Relaxed structures from a DFT study of these cases:
- the reaction Hf(NMe2)4 → HfC8H24N4(H2)* (in which the surface's O-H bond parts, with what it took from the surface in brackets; Hf(NMe2)4 = tetrakis(dimethylamido)hafnium) on amorphous Ta2O5 with 4.7 OH per nm²
- the reaction Hf(NMe2)4 → Hf(NMe2)3* + NMe2* (Hf(NMe2)4 = tetrakis(dimethylamido)hafnium) on amorphous Ta2O5 with 4.7 OH per nm²
- the reaction O-H* + Hf(NMe2)4 → O-Hf(NMe2)3* + HNMe2 (Hf(NMe2)4 = tetrakis(dimethylamido)hafnium) on amorphous Ta2O5 with 4.7 OH per nm²
- tetrakis(dimethylamido)hafnium adsorbed on amorphous Ta2O5 with 4.7 OH per nm²

They can include metastable forms and reference structures, such as a clean host or a free molecule. Learned potentials proposed many of the starting structures, and made any amorphous part.

A slab (C8H36HfN4O66Ta24), relaxed in r2SCAN+rVV10 with the first 49 atoms held:
139
Lattice="11.1278 0 0 -0.443 11.4116 0 0 0 35" pbc="T T F"
H 3.724 9.519 6
H 2.882 7.387 6.176
O 2.842 9.295 6.318
O 2.924 6.495 6.567
H 0.595 9.244 6.573
H 1.854 0.684 7.546
O 0.745 9.534 7.479
H 6.773 5.905 7.679
O 9.882 7.999 7.74
O 7.698 6.181 7.752
O 4.599 10.292 7.785
O 2.536 0.328 8.125
O 4.84 5.154 8.054
Ta 2.679 9.712 8.248
Ta 3.183 6.081 8.387
O 7.596 0.341 8.471
O 9.711 10.951 8.577
H 5.228 4.592 8.747
O 1.61 5.16 8.701
O 10.525 2.332 8.774
O 10.202 5.142 8.752
Ta 9.133 6.652 8.841
O 3.209 7.957 8.753
Ta 5.841 0.005 9.033
O 1.934 2.64 8.963
Ta 10.502 9.309 9.037
O 4.866 1.625 9.154
Ta 9.224 1.087 9.33
Ta 0.372 3.85 9.551
O 7.918 2.576 9.663
O 1.227 9.526 9.707
Ta 3.028 1.444 9.814
O 8.508 8.423 9.819
O 3.427 10.754 9.916
O -0.254 7.551 10.128
O 3.652 5.792 10.381
O 8.093 5.994 10.474
O 5.946 4.169 10.618
O 5.814 10.594 10.649
Ta 7.89 4.029 10.814
O 9.86 3.814 10.904
O 9.649 0.663 11.041
O 5.704 8.032 10.97
O 10.435 9.963 11.014
O 1.763 1.004 11.234
O 3.557 2.826 11.165
O 1.224 3.877 11.188
Ta 7.494 7.897 11.373
O 2.809 8.551 11.393
Ta 4.322 4.616 11.553
Ta 0.807 8.41 11.559
Ta 4.373 9.521 11.594
Ta -0.193 11.396 12.209
O 1.24 6.781 12.466
O 7.683 9.408 12.477
O 3.783 11.196 12.521
O -0.034 2.017 12.572
O 7.992 3.479 12.563
Ta 1.957 2.714 12.72
O 10.186 8.068 12.708
O 0.994 9.968 12.722
O 5.352 5.587 12.837
Ta 10.003 3.554 12.982
O 2.909 4.6 12.962
O 7.692 6.819 13.007
O 9.935 5.391 13.052
O 4.863 9.012 13.338
O 3.588 2.293 13.673
O 9.73 11.082 13.687
O 1.658 0.862 13.773
O 0.773 3.897 13.856
Ta 3.509 0.386 14.097
Ta 1.688 5.778 14.069
Ta 9.62 7.024 14.098
O 7.256 0.065 14.247
Ta 8.2 10.188 14.158
Ta 6.477 5.908 14.301
O 2.987 7.18 14.326
O 9.278 3.084 14.709
O 0.11 6.653 14.945
O 6.313 4.164 15.035
O 8.655 8.507 14.97
O 2.94 10.065 14.985
Ta 4.042 8.51 15.078
O 8.308 5.684 15.205
O 5.569 7.105 15.307
O 4.864 0.809 15.486
O 2.273 5.192 15.818
Ta 8.008 3.795 15.916
O 5.586 9.71 15.945
Ta 6.576 0.343 16.078
O 8.11 10.818 16.151
H 2.674 5.799 16.452
O 7.372 2.058 16.596
H 0.172 3.744 16.84
H 5.814 9.315 16.796
H 10.35 2.253 16.892
O 3.53 8.077 16.908
H 8.37 10.223 16.859
H 4.871 2.759 17.354
C 10.54 3.194 17.407
H 5.966 4.76 17.386
H 10.341 5.823 17.399
N 9.303 3.991 17.531
O 6.898 4.586 17.558
H 3.233 8.703 17.571
O 6.014 11.28 17.923
H 9.668 0.687 18.078
C 9.645 5.315 18.076
H 8.75 5.923 18.186
H 3.918 1.759 18.442
C 4.445 2.721 18.359
H 10.944 2.973 18.403
H 3.688 3.518 18.427
H 7.049 0.368 18.57
Hf 7.442 3.054 18.962
C 9.389 0.423 19.095
H 10.128 5.212 19.053
H 8.747 10.75 19.122
N 5.46 2.863 19.388
N 8.226 1.174 19.528
H 10.256 0.597 19.749
H 6.578 5.543 20.247
N 8.038 4.07 20.6
C 4.854 2.883 20.703
C 7.783 0.679 20.829
H 4.084 3.667 20.775
H 8.13 6.175 20.825
H 7.033 11.036 20.769
H 4.362 1.927 20.937
C 7.417 5.342 20.917
H 6.929 1.25 21.196
H 9.634 2.849 21.194
H 5.603 3.078 21.473
C 9.147 3.782 21.482
H 9.902 4.583 21.453
H 8.583 0.747 21.579
H 7.031 5.352 21.947
H 8.819 3.688 22.528

A slab (C8H36HfN4O66Ta24), relaxed in r2SCAN+rVV10 with the first 49 atoms held:
139
Lattice="11.1278 0 0 -0.443 11.4116 0 0 0 35" pbc="T T F"
H 3.724 9.519 6
H 2.882 7.387 6.176
O 2.842 9.295 6.318
O 2.924 6.495 6.567
H 0.595 9.244 6.573
H 1.854 0.684 7.546
O 0.745 9.534 7.479
H 6.773 5.905 7.679
O 9.882 7.999 7.74
O 7.698 6.181 7.752
O 4.599 10.292 7.785
O 2.536 0.328 8.125
O 4.84 5.154 8.054
Ta 2.679 9.712 8.248
Ta 3.183 6.081 8.387
O 7.596 0.341 8.471
O 9.711 10.951 8.577
H 5.228 4.592 8.747
O 1.61 5.16 8.701
O 10.525 2.332 8.774
O 10.202 5.142 8.752
Ta 9.133 6.652 8.841
O 3.209 7.957 8.753
Ta 5.841 0.005 9.033
O 1.934 2.64 8.963
Ta 10.502 9.309 9.037
O 4.866 1.625 9.154
Ta 9.224 1.087 9.33
Ta 0.372 3.85 9.551
O 7.918 2.576 9.663
O 1.227 9.526 9.707
Ta 3.028 1.444 9.814
O 8.508 8.423 9.819
O 3.427 10.754 9.916
O -0.254 7.551 10.128
O 3.652 5.792 10.381
O 8.093 5.994 10.474
O 5.946 4.169 10.618
O 5.814 10.594 10.649
Ta 7.89 4.029 10.814
O 9.86 3.814 10.904
O 9.649 0.663 11.041
O 5.704 8.032 10.97
O 10.435 9.963 11.014
O 1.763 1.004 11.234
O 3.557 2.826 11.165
O 1.224 3.877 11.188
Ta 7.494 7.897 11.373
O 2.809 8.551 11.393
Ta 4.326 4.607 11.543
Ta 0.815 8.417 11.547
Ta 4.374 9.523 11.604
Ta -0.194 11.403 12.21
O 1.234 6.728 12.375
O 7.721 9.406 12.463
O 3.779 11.23 12.51
O -0.056 2.027 12.574
O 7.982 3.485 12.573
Ta 1.924 2.734 12.717
O 1.007 9.981 12.712
O 10.248 8.089 12.764
O 2.915 4.62 12.944
O 5.368 5.531 12.867
Ta 9.991 3.567 13.023
O 9.898 5.416 13.036
O 7.709 6.835 13.009
O 4.826 9.019 13.342
O 3.548 2.34 13.722
O 9.735 11.099 13.7
O 1.648 0.878 13.755
O 0.768 3.934 13.823
Ta 1.745 5.847 14.013
Ta 3.506 0.422 14.08
Ta 9.652 7.009 14.113
Ta 8.219 10.167 14.155
O 6.756 11.353 14.226
Ta 6.484 5.96 14.304
O 2.924 7.314 14.264
O 9.351 3.187 14.768
O 0.157 6.578 14.943
O 8.657 8.495 14.972
Ta 3.995 8.592 15.134
O 2.916 10.145 15.056
O 6.33 4.27 15.2
O 8.292 5.763 15.239
O 5.607 7.225 15.237
O 4.886 0.852 15.438
H 3.056 4.357 15.728
O 2.505 5.145 15.703
Ta 6.586 0.396 16.046
Ta 8.026 3.865 16.001
O 5.467 9.739 16.081
O 8.039 10.767 16.164
O 7.437 2.061 16.29
H 6.109 9.151 16.497
H 10.51 4.422 16.721
O 3.488 7.856 16.836
H 3.198 6.931 16.851
H 8.415 10.261 16.891
H 1.01 7.133 17.061
H 10.504 9.034 17.109
O 9.668 4.358 17.19
H 5.657 5.548 17.372
H 7.134 7.49 17.373
H 5.24 3.881 17.808
O 6.363 0.165 17.955
N 7.306 4.341 17.954
C 0.591 6.809 18.017
C 5.889 4.731 18.052
H 0.716 5.722 18.077
N 10.324 7.197 18.147
C 10.196 8.633 18.088
H 9.164 8.927 18.287
H 5.46 10.822 18.329
C 6.828 7.776 18.389
H 5.743 7.611 18.468
H 6.995 8.865 18.49
Hf 9.044 5.748 18.78
H 1.202 7.254 18.817
H -0.298 9.124 18.844
H 6.845 2.47 18.855
H 8.552 2.88 18.862
C 7.55 3.299 18.969
H 5.669 5.063 19.072
N 7.589 7.048 19.379
H 7.434 3.71 19.984
N 9.938 5.175 20.511
H 9.722 3.076 20.586
C 7.24 7.464 20.72
H 10.462 7.202 20.795
H 6.17 7.307 20.925
H 7.443 8.535 20.877
C 10.142 3.898 21.163
H 0.086 3.694 21.296
C 10.6 6.228 21.271
H 0.551 6.042 21.357
H 7.812 6.899 21.457
H 9.683 3.877 22.162
H 10.195 6.291 22.291

A slab (C8H36HfN4O66Ta24), relaxed in r2SCAN+rVV10 with the first 49 atoms held:
139
Lattice="11.1278 0 0 -0.443 11.4116 0 0 0 35" pbc="T T F"
H 3.724 9.519 6
H 2.882 7.387 6.176
O 2.842 9.295 6.318
O 2.924 6.495 6.567
H 0.595 9.244 6.573
H 1.854 0.684 7.546
O 0.745 9.534 7.479
H 6.773 5.905 7.679
O 9.882 7.999 7.74
O 7.698 6.181 7.752
O 4.599 10.292 7.785
O 2.536 0.328 8.125
O 4.84 5.154 8.054
Ta 2.679 9.712 8.248
Ta 3.183 6.081 8.387
O 7.596 0.341 8.471
O 9.711 10.951 8.577
H 5.228 4.592 8.747
O 1.61 5.16 8.701
O 10.525 2.332 8.774
O 10.202 5.142 8.752
Ta 9.133 6.652 8.841
O 3.209 7.957 8.753
Ta 5.841 0.005 9.033
O 1.934 2.64 8.963
Ta 10.502 9.309 9.037
O 4.866 1.625 9.154
Ta 9.224 1.087 9.33
Ta 0.372 3.85 9.551
O 7.918 2.576 9.663
O 1.227 9.526 9.707
Ta 3.028 1.444 9.814
O 8.508 8.423 9.819
O 3.427 10.754 9.916
O -0.254 7.551 10.128
O 3.652 5.792 10.381
O 8.093 5.994 10.474
O 5.946 4.169 10.618
O 5.814 10.594 10.649
Ta 7.89 4.029 10.814
O 9.86 3.814 10.904
O 9.649 0.663 11.041
O 5.704 8.032 10.97
O 10.435 9.963 11.014
O 1.763 1.004 11.234
O 3.557 2.826 11.165
O 1.224 3.877 11.188
Ta 7.494 7.897 11.373
O 2.809 8.551 11.393
Ta 0.824 8.47 11.519
Ta 4.334 4.616 11.554
Ta 4.395 9.499 11.631
Ta 0.227 0.018 12.21
O 1.228 6.74 12.369
O 7.727 9.422 12.447
O 3.76 11.228 12.471
O -0.05 2.052 12.56
O 8.01 3.514 12.6
Ta 1.955 2.713 12.707
O 10.227 8.093 12.704
O 1.001 10.001 12.71
O 5.376 5.505 12.896
Ta 10.008 3.584 13.023
O 2.923 4.594 12.964
O 10.014 5.423 12.99
O 7.691 6.838 12.991
O 4.799 9.012 13.341
O 3.541 2.27 13.696
O 9.718 11.126 13.702
O 1.598 0.872 13.753
O 0.832 3.902 13.905
Ta 1.69 5.853 13.928
Ta 3.456 0.324 14.046
Ta 9.626 7.022 14.059
Ta 8.204 10.168 14.136
O 6.726 11.317 14.203
O 3.042 7.09 14.252
Ta 6.448 5.977 14.369
O 9.469 3.194 14.801
O 0.141 6.675 14.903
O 8.659 8.499 14.961
O 2.834 10.063 15.004
O 8.317 5.713 15.096
O 5.615 7.276 15.314
Ta 3.925 8.502 15.255
O 4.81 0.757 15.409
O 6.209 4.432 15.419
H 0.947 3.1 15.793
Ta 8.024 3.83 15.924
Ta 6.527 0.365 16.019
O 2.227 5.327 16.013
O 5.417 9.698 16.101
H 2.125 0.961 16.246
O 7.297 2.042 16.177
H 3.166 2.424 16.172
H 2.721 6.162 16.2
O 8.001 10.764 16.158
H 6.123 9.085 16.34
H 10.894 1.196 16.472
C 2.356 1.928 16.708
N 1.148 2.773 16.746
O 3.241 7.869 16.795
H 8.332 10.254 16.901
H -0.04 6.558 17.144
C -0.001 1.967 17.211
H 10.258 2.6 17.364
O 8.564 4.223 17.537
H 5.646 5.244 17.641
H 2.671 1.704 17.732
O 6.318 0.158 17.938
H 4.256 6.275 17.947
H 2.164 7.189 17.869
Hf 2.103 4.464 17.96
H 5.555 2.845 18.146
H 0.268 1.504 18.161
C 0.16 6.863 18.171
C 4.826 5.427 18.343
H -0.048 7.934 18.255
H 5.475 10.763 18.27
N 4.002 4.23 18.501
N 1.575 6.59 18.499
C 4.806 3.095 18.906
H 10.634 6.32 18.853
H 10.264 4.083 18.959
H 4.195 2.209 19.079
H 5.257 5.729 19.307
N 1.135 3.79 19.632
H 5.345 3.314 19.837
C 10.825 3.78 19.844
C 1.89 6.969 19.885
H 1.685 8.032 20.046
H 10.467 2.78 20.128
H 2.945 6.78 20.087
H 1.287 6.376 20.572
H 2.89 3.394 20.735
H 10.547 4.457 20.667
C 1.808 3.357 20.847
H 1.519 2.33 21.116
H 1.532 3.996 21.7

A slab (C8H36HfN4O66Ta24), relaxed in r2SCAN+rVV10 with the first 49 atoms held:
139
Lattice="11.1278 0 0 -0.443 11.4116 0 0 0 35" pbc="T T F"
H 3.724 9.519 6
H 2.882 7.387 6.176
O 2.842 9.295 6.318
O 2.924 6.495 6.567
H 0.595 9.244 6.573
H 1.854 0.684 7.546
O 0.745 9.534 7.479
H 6.773 5.905 7.679
O 9.882 7.999 7.74
O 7.698 6.181 7.752
O 4.599 10.292 7.785
O 2.536 0.328 8.125
O 4.84 5.154 8.054
Ta 2.679 9.712 8.248
Ta 3.183 6.081 8.387
O 7.596 0.341 8.471
O 9.711 10.951 8.577
H 5.228 4.592 8.747
O 1.61 5.16 8.701
O 10.525 2.332 8.774
O 10.202 5.142 8.752
Ta 9.133 6.652 8.841
O 3.209 7.957 8.753
Ta 5.841 0.005 9.033
O 1.934 2.64 8.963
Ta 10.502 9.309 9.037
O 4.866 1.625 9.154
Ta 9.224 1.087 9.33
Ta 0.372 3.85 9.551
O 7.918 2.576 9.663
O 1.227 9.526 9.707
Ta 3.028 1.444 9.814
O 8.508 8.423 9.819
O 3.427 10.754 9.916
O -0.254 7.551 10.128
O 3.652 5.792 10.381
O 8.093 5.994 10.474
O 5.946 4.169 10.618
O 5.814 10.594 10.649
Ta 7.89 4.029 10.814
O 9.86 3.814 10.904
O 9.649 0.663 11.041
O 5.704 8.032 10.97
O 10.435 9.963 11.014
O 1.763 1.004 11.234
O 3.557 2.826 11.165
O 1.224 3.877 11.188
Ta 7.494 7.897 11.373
O 2.809 8.551 11.393
Ta 0.823 8.471 11.52
Ta 4.334 4.614 11.553
Ta 4.394 9.505 11.634
Ta 0.224 0.019 12.211
O 1.234 6.74 12.367
O 7.73 9.412 12.453
O 3.756 11.231 12.463
O -0.056 2.051 12.555
O 8.007 3.514 12.601
Ta 1.95 2.713 12.706
O 10.24 8.089 12.709
O 1.002 10.006 12.706
O 5.377 5.505 12.892
Ta 10.006 3.58 13.025
O 2.923 4.598 12.964
O 10.018 5.42 12.979
O 7.7 6.833 12.989
O 4.813 9.039 13.355
O 3.529 2.27 13.688
O 9.71 11.123 13.7
O 1.585 0.873 13.753
O 0.827 3.9 13.905
Ta 1.692 5.853 13.923
Ta 3.44 0.315 14.041
Ta 9.632 7.009 14.056
Ta 8.213 10.148 14.15
O 6.697 11.274 14.189
O 3.025 7.101 14.276
Ta 6.454 5.978 14.362
O 9.466 3.186 14.802
O 0.142 6.654 14.908
O 8.684 8.489 14.963
O 2.819 10.051 14.973
O 8.322 5.7 15.098
O 5.619 7.285 15.282
Ta 3.949 8.508 15.256
O 4.788 0.775 15.394
O 6.201 4.433 15.418
H 0.918 3.113 15.8
Ta 8.008 3.816 15.916
Ta 6.509 0.34 15.976
O 2.25 5.306 16.009
O 7.278 2.027 16.141
O 8.02 10.765 16.143
H 2.099 0.979 16.232
H 3.142 2.439 16.16
H 2.784 6.115 16.174
O 5.337 9.764 16.203
H 10.877 1.203 16.495
C 2.336 1.941 16.7
N 1.128 2.787 16.751
O 3.308 7.9 16.822
H 8.217 10.148 16.852
H 0.002 6.596 17.129
H 5.445 9.501 17.124
C -0.014 1.979 17.228
H 10.243 2.611 17.382
O 8.522 4.176 17.548
H 5.654 5.235 17.638
H 2.656 1.708 17.72
O 6.426 0.104 17.93
H 2.216 7.194 17.86
Hf 2.108 4.468 17.96
H 4.277 6.275 17.968
H 5.527 2.831 18.082
H 0.263 1.523 18.178
C 0.206 6.899 18.157
H 0.016 7.973 18.238
C 4.842 5.417 18.349
H 6.894 0.76 18.454
N 4.008 4.226 18.502
N 1.616 6.602 18.488
H 10.67 6.368 18.84
C 4.807 3.077 18.873
H 10.265 4.121 18.957
H 4.191 2.197 19.057
H 5.285 5.705 19.313
N 1.132 3.812 19.635
H 5.378 3.282 19.789
C 10.822 3.819 19.846
C 1.931 6.983 19.875
H 1.746 8.051 20.028
H 10.454 2.824 20.136
H 2.981 6.776 20.083
H 1.314 6.405 20.561
H 2.883 3.411 20.74
H 10.55 4.505 20.663
C 1.8 3.379 20.852
H 1.507 2.355 21.124
H 1.527 4.023 21.702

A slab (C8H36HfN4O66Ta24), relaxed in r2SCAN+rVV10 with the first 49 atoms held:
139
Lattice="11.1278 0 0 -0.443 11.4116 0 0 0 35" pbc="T T F"
H 3.724 9.519 6
H 2.882 7.387 6.176
O 2.842 9.295 6.318
O 2.924 6.495 6.567
H 0.595 9.244 6.573
H 1.854 0.684 7.546
O 0.745 9.534 7.479
H 6.773 5.905 7.679
O 9.882 7.999 7.74
O 7.698 6.181 7.752
O 4.599 10.292 7.785
O 2.536 0.328 8.125
O 4.84 5.154 8.054
Ta 2.679 9.712 8.248
Ta 3.183 6.081 8.387
O 7.596 0.341 8.471
O 9.711 10.951 8.577
H 5.228 4.592 8.747
O 1.61 5.16 8.701
O 10.525 2.332 8.774
O 10.202 5.142 8.752
Ta 9.133 6.652 8.841
O 3.209 7.957 8.753
Ta 5.841 0.005 9.033
O 1.934 2.64 8.963
Ta 10.502 9.309 9.037
O 4.866 1.625 9.154
Ta 9.224 1.087 9.33
Ta 0.372 3.85 9.551
O 7.918 2.576 9.663
O 1.227 9.526 9.707
Ta 3.028 1.444 9.814
O 8.508 8.423 9.819
O 3.427 10.754 9.916
O -0.254 7.551 10.128
O 3.652 5.792 10.381
O 8.093 5.994 10.474
O 5.946 4.169 10.618
O 5.814 10.594 10.649
Ta 7.89 4.029 10.814
O 9.86 3.814 10.904
O 9.649 0.663 11.041
O 5.704 8.032 10.97
O 10.435 9.963 11.014
O 1.763 1.004 11.234
O 3.557 2.826 11.165
O 1.224 3.877 11.188
Ta 7.494 7.897 11.373
O 2.809 8.551 11.393
Ta 4.324 4.614 11.553
Ta 0.806 8.416 11.558
Ta 4.373 9.523 11.593
Ta -0.202 11.4 12.213
O 1.235 6.782 12.457
O 7.701 9.402 12.47
O 3.773 11.193 12.516
O -0.038 2.023 12.569
O 7.992 3.485 12.566
Ta 1.953 2.715 12.716
O 10.191 8.081 12.716
O 0.993 9.976 12.722
O 5.362 5.552 12.861
Ta 10.009 3.566 12.981
O 2.91 4.599 12.958
O 9.939 5.405 13.026
O 7.688 6.818 13.008
O 4.871 9.025 13.344
O 3.582 2.287 13.661
O 9.718 11.098 13.693
O 1.643 0.868 13.776
O 0.776 3.907 13.855
Ta 3.493 0.381 14.09
Ta 1.698 5.785 14.058
Ta 9.624 7.016 14.09
Ta 8.204 10.166 14.162
O 6.75 11.364 14.226
Ta 6.481 5.914 14.32
O 3.001 7.192 14.281
O 9.302 3.13 14.711
O 0.114 6.648 14.94
O 8.651 8.489 14.974
O 2.93 10.062 14.988
O 6.298 4.201 15.126
Ta 4.041 8.512 15.071
O 8.314 5.684 15.209
O 5.579 7.134 15.305
O 4.845 0.83 15.463
O 2.298 5.235 15.812
Ta 8.009 3.781 15.934
O 5.519 9.715 16.047
Ta 6.546 0.332 16.058
O 8.072 10.779 16.16
O 7.42 2.019 16.404
H 2.705 5.864 16.421
H 0.201 3.665 16.575
H 10.43 2.171 16.883
O 3.48 8.013 16.884
H 5.647 9.356 16.933
H 8.308 10.163 16.858
H 10.468 5.766 17.153
C 10.672 3.154 17.285
N 9.441 3.945 17.517
H 3.027 8.608 17.484
H 6.094 4.642 17.578
H 5.05 2.856 17.654
O 7.039 4.49 17.679
O 6.373 0.012 17.938
C 9.843 5.31 17.928
H 9.174 0.759 18.044
H 8.968 5.937 18.092
H 0.081 3.02 18.23
H 6.421 0.827 18.526
H 4.208 1.743 18.716
C 4.877 2.614 18.705
H 10.437 5.27 18.848
H 10.645 0.524 18.999
C 9.552 0.639 19.06
Hf 7.981 3.279 19.216
H 4.328 3.448 19.171
N 6.123 2.316 19.396
H 8.696 11.107 19.452
N 9.173 1.759 19.895
H 5.287 0.779 20.593
C 5.842 1.722 20.701
N 8.006 4.559 20.768
H 5.923 4.822 20.768
H 10.091 4.522 21.029
H 6.845 6.292 21.119
H 6.77 1.504 21.233
C 9.65 1.568 21.249
H 9.358 6.124 21.224
H 10.749 1.518 21.291
H 5.237 2.39 21.331
C 6.813 5.205 21.275
C 9.21 5.049 21.404
H 9.272 0.624 21.673
H 9.32 2.379 21.901
H 6.686 5.028 22.352
H 9.177 4.897 22.493

A slab (C8H36HfN4O66Ta24), relaxed in r2SCAN+rVV10 with the first 49 atoms held:
139
Lattice="11.1278 0 0 -0.443 11.4116 0 0 0 35" pbc="T T F"
H 3.724 9.519 6
H 2.882 7.387 6.176
O 2.842 9.295 6.318
O 2.924 6.495 6.567
H 0.595 9.244 6.573
H 1.854 0.684 7.546
O 0.745 9.534 7.479
H 6.773 5.905 7.679
O 9.882 7.999 7.74
O 7.698 6.181 7.752
O 4.599 10.292 7.785
O 2.536 0.328 8.125
O 4.84 5.154 8.054
Ta 2.679 9.712 8.248
Ta 3.183 6.081 8.387
O 7.596 0.341 8.471
O 9.711 10.951 8.577
H 5.228 4.592 8.747
O 1.61 5.16 8.701
O 10.525 2.332 8.774
O 10.202 5.142 8.752
Ta 9.133 6.652 8.841
O 3.209 7.957 8.753
Ta 5.841 0.005 9.033
O 1.934 2.64 8.963
Ta 10.502 9.309 9.037
O 4.866 1.625 9.154
Ta 9.224 1.087 9.33
Ta 0.372 3.85 9.551
O 7.918 2.576 9.663
O 1.227 9.526 9.707
Ta 3.028 1.444 9.814
O 8.508 8.423 9.819
O 3.427 10.754 9.916
O -0.254 7.551 10.128
O 3.652 5.792 10.381
O 8.093 5.994 10.474
O 5.946 4.169 10.618
O 5.814 10.594 10.649
Ta 7.89 4.029 10.814
O 9.86 3.814 10.904
O 9.649 0.663 11.041
O 5.704 8.032 10.97
O 10.435 9.963 11.014
O 1.763 1.004 11.234
O 3.557 2.826 11.165
O 1.224 3.877 11.188
Ta 7.494 7.897 11.373
O 2.809 8.551 11.393
Ta 0.8 8.457 11.548
Ta 4.369 9.512 11.55
Ta 4.328 4.605 11.556
Ta 0.211 0.003 12.236
O 1.318 6.821 12.522
O 7.658 9.409 12.479
O 3.804 11.161 12.523
O -0.058 2.033 12.58
O 7.982 3.528 12.597
Ta 1.927 2.721 12.711
O 10.234 8.057 12.695
O 1.008 9.985 12.708
O 5.397 5.45 12.903
Ta 9.987 3.58 13.042
O 2.928 4.632 12.997
O 9.966 5.417 12.994
O 7.691 6.831 13.007
O 4.808 8.899 13.275
O 1.633 0.853 13.738
O 3.554 2.287 13.669
O 9.703 11.012 13.665
O 0.788 3.939 13.821
O 7.367 0.268 14.147
Ta 3.496 0.375 14.072
Ta 1.698 5.822 14.056
Ta 9.585 7.03 14.071
Ta 8.108 10.204 14.177
Ta 6.498 5.856 14.376
O 2.987 7.14 14.653
O 9.445 3.152 14.806
O 0.101 6.602 14.94
O 8.705 8.521 14.977
O 3.002 10.05 15.01
O 8.349 5.686 15.134
Ta 4.161 8.558 15.057
O 4.906 0.81 15.343
O 5.617 7.114 15.33
O 6.279 4.333 15.446
O 6.088 9.652 15.358
H 0.293 1.691 15.759
H 1.843 2.532 15.888
Ta 6.636 0.434 15.972
Ta 8.107 3.798 16.036
O 2.097 5.011 15.956
H 3.045 4.872 16.091
H 6.432 9.141 16.102
O 8.178 10.963 16.14
C 1.122 1.923 16.438
O 7.33 2.07 16.49
H 1.608 0.963 16.699
H 0.172 6.393 16.739
H 8.465 10.439 16.892
O 4.215 8.632 17.039
H 4.862 3.014 17.165
H 2.323 7.127 17.334
H 4.668 7.903 17.476
H 1.131 8.407 17.531
N 0.664 2.616 17.625
O 8.718 4.292 17.589
O 5.699 11.055 17.634
H 9.966 1.564 17.691
H 5.046 5.485 17.747
N 0.378 6.421 17.742
H 5.133 10.265 17.691
H 3.516 2.096 17.864
C 1.444 7.425 17.902
C 4.21 2.92 18.044
H 9.98 7.857 18.015
Hf 1.479 4.394 18.116
C 10.821 1.811 18.337
N 3.486 4.154 18.306
H 9.484 6.159 18.275
C 10.283 6.884 18.422
C 4.393 5.243 18.604
H 0.141 0.862 18.67
H 4.843 2.641 18.898
H 3.841 6.148 18.884
H 1.7 7.517 18.959
H 10.437 2.332 19.211
H 5.055 4.998 19.447
H 10.486 6.999 19.485
H 10.057 4.479 19.739
N 1.014 4.545 20.098
C 10.768 4.521 20.568
H 2.962 4.565 20.88
H 10.588 3.641 21.203
C 1.928 4.591 21.222
H 10.527 5.405 21.179
H 1.782 5.5 21.827
H 1.773 3.734 21.894

A slab (H12O66Ta24), relaxed in r2SCAN+rVV10 with the first 49 atoms held:
102
Lattice="11.1278 0 0 -0.443 11.4116 0 0 0 35" pbc="T T F"
H 3.724 9.519 6
H 2.882 7.387 6.176
O 2.842 9.295 6.318
O 2.924 6.495 6.567
H 0.595 9.244 6.573
H 1.854 0.684 7.546
O 0.745 9.534 7.479
H 6.773 5.905 7.679
O 9.882 7.999 7.74
O 7.698 6.181 7.752
O 4.599 10.292 7.785
O 2.536 0.328 8.125
O 4.84 5.154 8.054
Ta 2.679 9.712 8.248
Ta 3.183 6.081 8.387
O 7.596 0.341 8.471
O 9.711 10.951 8.577
H 5.228 4.592 8.747
O 1.61 5.16 8.701
O 10.525 2.332 8.774
O 10.202 5.142 8.752
Ta 9.133 6.652 8.841
O 3.209 7.957 8.753
Ta 5.841 0.005 9.033
O 1.934 2.64 8.963
Ta 10.502 9.309 9.037
O 4.866 1.625 9.154
Ta 9.224 1.087 9.33
Ta 0.372 3.85 9.551
O 7.918 2.576 9.663
O 1.227 9.526 9.707
Ta 3.028 1.444 9.814
O 8.508 8.423 9.819
O 3.427 10.754 9.916
O -0.254 7.551 10.128
O 3.652 5.792 10.381
O 8.093 5.994 10.474
O 5.946 4.169 10.618
O 5.814 10.594 10.649
Ta 7.89 4.029 10.814
O 9.86 3.814 10.904
O 9.649 0.663 11.041
O 5.704 8.032 10.97
O 10.435 9.963 11.014
O 1.763 1.004 11.234
O 3.557 2.826 11.165
O 1.224 3.877 11.188
Ta 7.494 7.897 11.373
O 2.809 8.551 11.393
Ta 4.32 4.611 11.555
Ta 0.807 8.413 11.56
Ta 4.371 9.524 11.596
Ta -0.205 11.4 12.211
O 1.235 6.787 12.462
O 7.695 9.405 12.469
O 3.755 11.196 12.504
O -0.045 2.026 12.556
O 8.002 3.499 12.582
Ta 1.954 2.711 12.714
O 10.185 8.086 12.711
O 0.993 9.978 12.721
O 5.368 5.513 12.885
Ta 10.026 3.577 12.973
O 2.911 4.594 12.955
O 9.954 5.416 13.007
O 7.682 6.82 13.005
O 4.864 9.043 13.346
O 3.57 2.272 13.66
O 9.711 11.095 13.689
O 1.617 0.869 13.769
O 0.778 3.908 13.843
Ta 3.459 0.36 14.079
Ta 1.698 5.778 14.067
Ta 9.632 7.014 14.086
Ta 8.203 10.161 14.161
O 6.734 11.361 14.221
Ta 6.48 5.935 14.33
O 3.026 7.173 14.251
O 9.369 3.137 14.741
O 0.116 6.654 14.94
O 8.653 8.489 14.97
O 2.892 10.044 14.969
Ta 4.013 8.507 15.069
O 6.282 4.257 15.239
O 8.318 5.67 15.17
O 5.616 7.199 15.281
O 4.809 0.793 15.452
O 2.309 5.246 15.799
Ta 8.006 3.738 15.874
Ta 6.517 0.321 16.027
O 5.446 9.733 16.09
O 8.044 10.786 16.145
O 7.332 2.029 16.326
H 2.721 5.837 16.442
O 3.431 7.959 16.847
H 5.703 9.316 16.92
H 8.333 10.234 16.875
O 8.577 4.234 17.606
H 3.123 8.527 17.555
H 8.955 5.085 17.839
O 6.428 0.002 17.948
H 6.832 0.635 18.547
